Relaxed structures from a DFT study of tricarbonyl(2,3-dimethylbutadiene)ruthenium adsorbed on Si(100)-(2×1), with one H on each dimer atom

They can include metastable forms and reference structures, such as a clean host or a free molecule. Learned potentials proposed many of the starting structures, and made any amorphous part.

A slab (C9H34O3RuSi56), relaxed in r2SCAN+rVV10 with the first 32 atoms held:
103
Lattice="10.8715 0 0 0 10.8715 0 0 0 31" pbc="T T F"
H 0.806 0.806 5.006
H 6.239 0.804 5
H 1.912 1.912 5.006
H 7.35 1.914 5
H 3.524 3.524 5.006
H 8.957 3.522 5
H 4.63 4.63 5.006
H 10.068 4.632 5
H 0.804 6.239 5
H 6.242 6.242 5.006
H 7.348 7.348 5.006
H 1.914 7.35 5
H 3.522 8.957 5
H 8.959 8.959 5.006
H 4.632 10.068 5
H 10.066 10.066 5.006
Si 0 0 5.928
Si 5.436 0 5.928
Si 2.718 2.718 5.928
Si 8.154 2.718 5.928
Si 0 5.436 5.928
Si 5.436 5.436 5.928
Si 2.718 8.154 5.928
Si 8.154 8.154 5.928
Si 4.077 1.359 7.287
Si 9.513 1.359 7.287
Si 1.359 4.077 7.287
Si 6.795 4.077 7.287
Si 4.077 6.795 7.287
Si 9.513 6.795 7.287
Si 1.359 9.513 7.287
Si 6.795 9.513 7.287
Si 8.13 0.024 8.644
Si 5.461 2.693 8.644
Si 10.847 2.741 8.642
Si 8.177 5.413 8.644
Si 2.696 5.458 8.643
Si 0.022 8.132 8.645
Si 5.413 8.178 8.642
Si 2.741 10.849 8.644
Si 1.355 1.358 9.915
Si 4.079 4.075 9.917
Si 6.796 6.799 9.916
Si 9.511 9.515 9.921
Si 6.796 1.358 10.088
Si 9.511 4.074 10.083
Si 1.359 6.795 10.082
Si 4.08 9.515 10.084
Si 10.868 0.004 11.237
Si 2.717 2.714 11.228
Si 5.44 5.436 11.229
Si 8.149 8.159 11.237
Si 8.157 2.715 11.491
Si 10.87 5.435 11.479
Si 2.719 8.156 11.48
Si 5.44 10.869 11.49
Si 9.59 1.284 12.741
Si 3.997 1.429 12.722
Si 1.431 3.997 12.715
Si 6.724 4.157 12.723
Si 4.157 6.723 12.716
Si 9.437 6.87 12.719
Si 6.87 9.436 12.742
Si 1.284 9.589 12.72
Si 2.208 0.506 13.941
Si 0.517 2.211 13.948
Si 4.919 3.235 13.913
Si 3.218 4.935 13.923
Si 7.648 5.947 13.94
Si 5.943 7.638 13.948
Si 10.373 8.653 13.939
Si 8.672 10.354 13.951
H 2.559 0.125 15.34
H 5.287 2.864 15.309
H 2.843 5.308 15.322
H 8.03 5.597 15.339
H 10.752 8.273 15.333
H 0.181 2.589 15.351
H 5.564 7.973 15.351
H 8.317 10.711 15.357
O 8.339 2.88 15.809
O 5.281 10.689 15.84
C 5.752 0.493 16.639
C 7.668 2.416 16.617
H 3.453 3.168 16.822
H 4.894 4.686 16.811
H 6.437 5.233 17.48
H 2.931 1.655 17.572
C 5.453 4.837 17.734
C 3.323 2.652 17.773
Ru 6.51 1.671 17.935
H 2.562 3.197 18.342
H 4.933 5.606 18.314
C 4.584 2.572 18.579
C 5.582 3.591 18.558
C 7.734 0.466 18.778
H 7.581 4.042 19.209
H 4.19 0.583 19.293
C 6.762 3.344 19.344
O 8.451 10.628 19.32
C 4.873 1.42 19.389
H 5.28 1.546 20.385
H 6.671 2.964 20.354

A slab (C9H34O3RuSi56), relaxed in r2SCAN+rVV10 with the first 32 atoms held:
103
Lattice="10.8715 0 0 0 10.8715 0 0 0 31" pbc="T T F"
H 0.806 0.806 5.006
H 6.239 0.804 5
H 1.912 1.912 5.006
H 7.35 1.914 5
H 3.524 3.524 5.006
H 8.957 3.522 5
H 4.63 4.63 5.006
H 10.068 4.632 5
H 0.804 6.239 5
H 6.242 6.242 5.006
H 7.348 7.348 5.006
H 1.914 7.35 5
H 3.522 8.957 5
H 8.959 8.959 5.006
H 4.632 10.068 5
H 10.066 10.066 5.006
Si 0 0 5.928
Si 5.436 0 5.928
Si 2.718 2.718 5.928
Si 8.154 2.718 5.928
Si 0 5.436 5.928
Si 5.436 5.436 5.928
Si 2.718 8.154 5.928
Si 8.154 8.154 5.928
Si 4.077 1.359 7.287
Si 9.513 1.359 7.287
Si 1.359 4.077 7.287
Si 6.795 4.077 7.287
Si 4.077 6.795 7.287
Si 9.513 6.795 7.287
Si 1.359 9.513 7.287
Si 6.795 9.513 7.287
Si 8.131 0.024 8.644
Si 5.457 2.696 8.644
Si 10.848 2.742 8.643
Si 8.177 5.414 8.642
Si 2.695 5.461 8.645
Si 0.024 8.131 8.644
Si 5.412 8.177 8.644
Si 2.741 10.847 8.642
Si 1.358 1.357 9.913
Si 4.077 4.08 9.92
Si 6.795 6.795 9.918
Si 9.513 9.512 9.918
Si 6.792 1.359 10.083
Si 9.513 4.081 10.082
Si 1.362 6.799 10.087
Si 4.072 9.509 10.085
Si 2.715 2.716 11.227
Si 5.438 5.439 11.238
Si 8.154 8.154 11.233
Si 0.004 10.869 11.232
Si 8.151 2.723 11.478
Si -0.001 5.442 11.484
Si 2.717 8.156 11.498
Si 5.431 10.869 11.481
Si 9.584 1.285 12.71
Si 3.997 1.434 12.718
Si 1.432 4.001 12.717
Si 6.723 4.154 12.728
Si 4.158 6.721 12.735
Si 9.436 6.875 12.729
Si 6.864 9.434 12.721
Si 1.282 9.596 12.739
Si 2.208 0.521 13.948
Si 0.498 2.211 13.93
Si 4.935 3.213 13.938
Si 3.235 4.912 13.923
Si 10.348 8.68 13.941
Si 8.647 10.377 13.933
Si 7.653 5.941 13.951
Si 5.952 7.644 13.954
H 0.105 2.575 15.324
H 5.298 2.831 15.335
H 2.863 5.27 15.321
H 8.041 5.562 15.341
H 10.694 8.33 15.35
H 8.273 10.757 15.328
H 2.582 0.183 15.352
H 5.597 8.032 15.351
O 2.65 8.253 15.593
H 0.673 4.861 16.09
H 10.654 6.345 16.46
C 2.771 7.669 16.575
H 2.111 3.479 16.782
C 0.146 5.405 16.875
O 5.551 5.367 17.133
H 10.142 4.811 17.155
C 4.596 5.87 17.523
C 2.22 3.415 17.865
H 3.226 3.058 18.09
C 0.988 5.654 18.089
H 1.516 2.658 18.223
Ru 2.976 6.649 18.17
H 0.265 7.657 18.378
C 1.954 4.717 18.559
C 0.885 6.886 18.823
C 3.699 7.998 19.319
C 2.705 5.108 19.722
H 0.863 6.873 19.906
H 3.537 4.468 19.994
O 4.097 8.794 20.039
H 2.199 5.556 20.568

A slab (C9H34O3RuSi56), relaxed in r2SCAN+rVV10 with the first 32 atoms held:
103
Lattice="10.8715 0 0 0 10.8715 0 0 0 31" pbc="T T F"
H 0.806 0.806 5.006
H 6.239 0.804 5
H 1.912 1.912 5.006
H 7.35 1.914 5
H 3.524 3.524 5.006
H 8.957 3.522 5
H 4.63 4.63 5.006
H 10.068 4.632 5
H 0.804 6.239 5
H 6.242 6.242 5.006
H 7.348 7.348 5.006
H 1.914 7.35 5
H 3.522 8.957 5
H 8.959 8.959 5.006
H 4.632 10.068 5
H 10.066 10.066 5.006
Si 0 0 5.928
Si 5.436 0 5.928
Si 2.718 2.718 5.928
Si 8.154 2.718 5.928
Si 0 5.436 5.928
Si 5.436 5.436 5.928
Si 2.718 8.154 5.928
Si 8.154 8.154 5.928
Si 4.077 1.359 7.287
Si 9.513 1.359 7.287
Si 1.359 4.077 7.287
Si 6.795 4.077 7.287
Si 4.077 6.795 7.287
Si 9.513 6.795 7.287
Si 1.359 9.513 7.287
Si 6.795 9.513 7.287
Si 8.13 0.025 8.643
Si 5.459 2.695 8.644
Si 10.848 2.742 8.644
Si 8.178 5.411 8.644
Si 2.694 5.459 8.642
Si 0.023 8.131 8.644
Si 5.413 8.176 8.643
Si 2.739 10.851 8.645
Si 1.356 1.362 9.921
Si 4.073 4.076 9.916
Si 6.796 6.793 9.917
Si 9.514 9.517 9.916
Si 6.797 1.362 10.084
Si 9.513 4.076 10.088
Si 1.357 6.792 10.084
Si 4.077 9.513 10.082
Si 10.867 0.005 11.238
Si 2.713 2.723 11.237
Si 5.435 5.432 11.229
Si 8.158 8.155 11.228
Si 5.436 0.003 11.48
Si 8.156 2.716 11.491
Si 0.002 5.433 11.49
Si 2.715 8.154 11.48
Si 9.587 1.282 12.742
Si 4.001 1.436 12.72
Si 1.435 4.003 12.741
Si 6.714 4.148 12.724
Si 4.148 6.716 12.716
Si 9.441 6.875 12.723
Si 6.874 9.442 12.715
Si 1.282 9.588 12.72
Si 2.217 0.501 13.94
Si 4.923 3.225 13.941
Si 3.232 4.93 13.948
Si 7.636 5.954 13.915
Si 5.936 7.654 13.923
Si 10.365 8.664 13.942
Si 8.66 10.356 13.948
Si 0.516 2.202 13.952
H 2.597 0.121 15.334
H 5.272 2.843 15.34
H 8.006 5.587 15.312
H 5.562 8.029 15.322
H 10.745 8.313 15.341
H 0.159 2.559 15.357
H 2.895 5.309 15.351
H 8.281 10.691 15.351
O 7.99 2.54 15.809
O 0.179 5.596 15.877
C 8.444 3.207 16.626
C 10.365 5.124 16.668
H 6.154 5.938 16.813
H 7.638 7.411 16.841
H 5.61 4.402 17.501
H 9.161 7.936 17.571
C 6.003 5.39 17.743
C 8.166 7.543 17.785
Ru 9.177 4.363 17.953
H 5.232 5.917 18.315
H 7.631 8.306 18.36
C 7.247 5.276 18.571
C 8.257 6.283 18.591
C 10.378 3.139 18.803
H 6.813 3.276 19.228
H 10.243 6.696 19.304
O 0.209 2.42 19.35
C 7.504 4.101 19.361
C 9.413 6.006 19.402
H 7.884 4.198 20.37
H 9.29 5.603 20.4

A slab (C9H34O3RuSi56), relaxed in r2SCAN+rVV10 with the first 32 atoms held:
103
Lattice="10.8715 0 0 0 10.8715 0 0 0 31" pbc="T T F"
H 0.806 0.806 5.006
H 6.239 0.804 5
H 1.912 1.912 5.006
H 7.35 1.914 5
H 3.524 3.524 5.006
H 8.957 3.522 5
H 4.63 4.63 5.006
H 10.068 4.632 5
H 0.804 6.239 5
H 6.242 6.242 5.006
H 7.348 7.348 5.006
H 1.914 7.35 5
H 3.522 8.957 5
H 8.959 8.959 5.006
H 4.632 10.068 5
H 10.066 10.066 5.006
Si 0 0 5.928
Si 5.436 0 5.928
Si 2.718 2.718 5.928
Si 8.154 2.718 5.928
Si 0 5.436 5.928
Si 5.436 5.436 5.928
Si 2.718 8.154 5.928
Si 8.154 8.154 5.928
Si 4.077 1.359 7.287
Si 9.513 1.359 7.287
Si 1.359 4.077 7.287
Si 6.795 4.077 7.287
Si 4.077 6.795 7.287
Si 9.513 6.795 7.287
Si 1.359 9.513 7.287
Si 6.795 9.513 7.287
Si 8.129 0.026 8.645
Si 5.459 2.695 8.644
Si 10.848 2.741 8.644
Si 8.177 5.412 8.642
Si 2.696 5.458 8.645
Si 0.022 8.132 8.644
Si 5.413 8.178 8.644
Si 2.742 10.849 8.642
Si 1.362 1.361 9.916
Si 4.079 4.076 9.921
Si 6.793 6.792 9.916
Si 9.511 9.515 9.917
Si 6.794 1.362 10.088
Si 9.509 4.075 10.084
Si 1.359 6.796 10.082
Si 4.078 9.517 10.084
Si 0 0.005 11.23
Si 2.722 2.715 11.236
Si 5.439 5.433 11.237
Si 8.149 8.154 11.229
Si 5.433 0.005 11.49
Si 8.15 2.722 11.492
Si 10.87 5.435 11.479
Si 2.719 8.156 11.48
Si 9.592 1.29 12.725
Si 4 1.436 12.741
Si 1.434 4.002 12.718
Si 6.719 4.157 12.742
Si 4.152 6.722 12.719
Si 9.432 6.868 12.717
Si 6.865 9.435 12.722
Si 1.286 9.593 12.717
Si 2.203 0.508 13.948
Si 0.512 2.214 13.94
Si 4.917 3.238 13.95
Si 3.216 4.939 13.938
Si 7.645 5.956 13.948
Si 5.94 7.647 13.941
Si 10.37 8.656 13.925
Si 8.669 10.355 13.916
H 0.166 2.597 15.339
H 2.836 5.317 15.332
H 5.561 7.999 15.34
H 10.741 8.283 15.326
H 8.298 10.722 15.313
H 2.539 0.13 15.351
H 5.27 2.884 15.357
H 8.022 5.623 15.352
O 8.314 2.907 15.724
O 5.25 10.723 15.869
C 5.925 0.355 16.648
C 7.848 2.271 16.557
H 10.125 10.422 16.848
H 8.637 8.953 16.915
H 10.667 1.108 17.488
H 7.109 8.456 17.655
C 10.272 0.128 17.76
Ru 7.099 1.163 17.916
C 8.104 8.853 17.86
H 0.167 10.492 18.354
H 8.634 8.108 18.463
C 9.023 0.271 18.577
C 8.011 10.139 18.626
C 5.889 2.417 18.709
H 9.455 2.292 19.17
O 5.178 3.155 19.22
C 8.763 1.472 19.326
H 6.02 9.753 19.339
C 6.851 10.444 19.42
H 8.376 1.408 20.336
H 6.967 0.008 20.405
